Relaxed structures: Im-3m Na(110) on F-43m BAs(110)

4 cells of Na(110) on 3 of BAs(110), with [1-10] along [1-1-2]; the film is strained by −1.0% and −1.0% in the plane and +1.1% along its normal. The learned potential PET-MAD placed the film on the substrate, for up to three pairs of terminations. DFT then relaxed up to 6 Å on each side of the interface, with the rest of the substrate held and the rest of the film rigid, and the same atoms of each slab alone.

The interface (As42B42Na16), relaxed in r2SCAN+rVV10:
100
Lattice="3.3803 4.7805 0 -6.7606 4.7805 0 0 0 48" pbc="T T F"
As -0.003 1.116 7.333
As -3.384 5.897 7.333
As -0.003 5.897 7.333
B -1.693 2.119 7.86
B -5.073 6.899 7.86
B -1.693 6.899 7.86
As -5.071 3.611 9.175
As -1.69 3.611 9.175
As 1.69 3.611 9.175
B -3.381 4.776 9.159
B -0.001 4.776 9.159
B -3.381 9.556 9.159
As 0.003 1.188 10.861
B -1.688 2.383 10.877
As -3.378 5.969 10.861
As 0.003 5.969 10.861
B -5.068 7.164 10.877
B -1.688 7.164 10.877
B 0 0 12.553
As -5.07 3.585 12.553
As -1.69 3.585 12.553
As 1.69 3.585 12.553
B -3.38 4.78 12.553
B 0 4.78 12.553
As 0 1.195 14.243
B -1.69 2.39 14.243
B 1.69 2.39 14.243
As -3.38 5.976 14.243
As 0 5.976 14.243
B -1.69 7.171 14.243
B 0 0 15.933
As -5.07 3.585 15.933
As -1.69 3.585 15.933
As 1.69 3.585 15.933
B -3.38 4.78 15.933
B 0 4.78 15.933
As 0 1.195 17.623
B -1.69 2.39 17.623
B 1.69 2.39 17.623
As -3.38 5.976 17.623
As 0 5.976 17.623
B -1.69 7.171 17.623
B 0 0 19.313
As -5.07 3.585 19.313
As -1.69 3.585 19.313
As 1.69 3.585 19.313
B -3.38 4.78 19.313
B 0 4.78 19.313
As 0 1.195 21.003
B -1.69 2.39 21.003
B 1.69 2.39 21.003
As -3.38 5.976 21.003
As 0 5.976 21.003
B -1.69 7.171 21.003
B 0 0 22.694
As -5.07 3.585 22.694
As -1.69 3.585 22.694
As 1.69 3.585 22.694
B -3.38 4.78 22.694
B 0 4.78 22.694
As 0 1.195 24.384
B -1.69 2.39 24.384
B 1.69 2.39 24.384
As -3.38 5.976 24.384
As 0 5.976 24.384
B -1.69 7.171 24.384
B -3.378 9.54 26.047
As -1.69 3.584 26.085
As 1.69 3.575 26.085
B -3.382 4.773 26.073
B 0.002 4.771 26.059
As -1.69 8.357 26.082
B -5.064 7.125 27.748
As -0.003 1.181 27.751
B -1.682 2.37 27.755
As -3.375 5.943 27.801
As -0.002 5.986 27.764
B -1.705 7.146 27.751
B -3.379 9.292 29.142
B -0.006 4.578 29.18
B -3.378 4.67 29.384
As -1.691 3.535 29.546
As -1.676 8.322 29.544
As 1.672 3.529 29.564
Na -0.107 1.347 31.255
Na -3.324 6.679 31.33
Na -3.418 3.294 31.884
Na -0.066 4.611 31.911
Na -1.663 2.107 34.749
Na 1.729 3.325 34.696
Na -5.143 4.614 34.654
Na -1.754 5.763 34.77
Na 0.006 0.986 37.762
Na -3.375 3.376 37.762
Na 0.006 4.571 37.762
Na -3.375 6.962 37.762
Na -1.684 2.185 40.751
Na 1.696 3.38 40.751
Na -5.064 4.575 40.751
Na -1.684 5.77 40.751

The strained slab of Im-3m Na(110) alone (Na16), relaxed in r2SCAN+rVV10:
16
Lattice="3.3803 4.7805 0 -6.7606 4.7805 0 0 0 22.4" pbc="T T F"
Na 0.036 0.994 6.716
Na -3.344 3.385 6.716
Na 0.036 4.58 6.716
Na -3.344 6.97 6.716
Na -1.654 2.19 9.707
Na 1.726 3.385 9.707
Na -5.034 4.58 9.707
Na -1.654 5.775 9.707
Na 0.037 0.989 12.695
Na -3.343 3.379 12.695
Na 0.037 4.574 12.695
Na -3.343 6.965 12.695
Na -1.653 2.188 15.684
Na 1.728 3.383 15.684
Na -5.033 4.579 15.684
Na -1.653 5.774 15.684
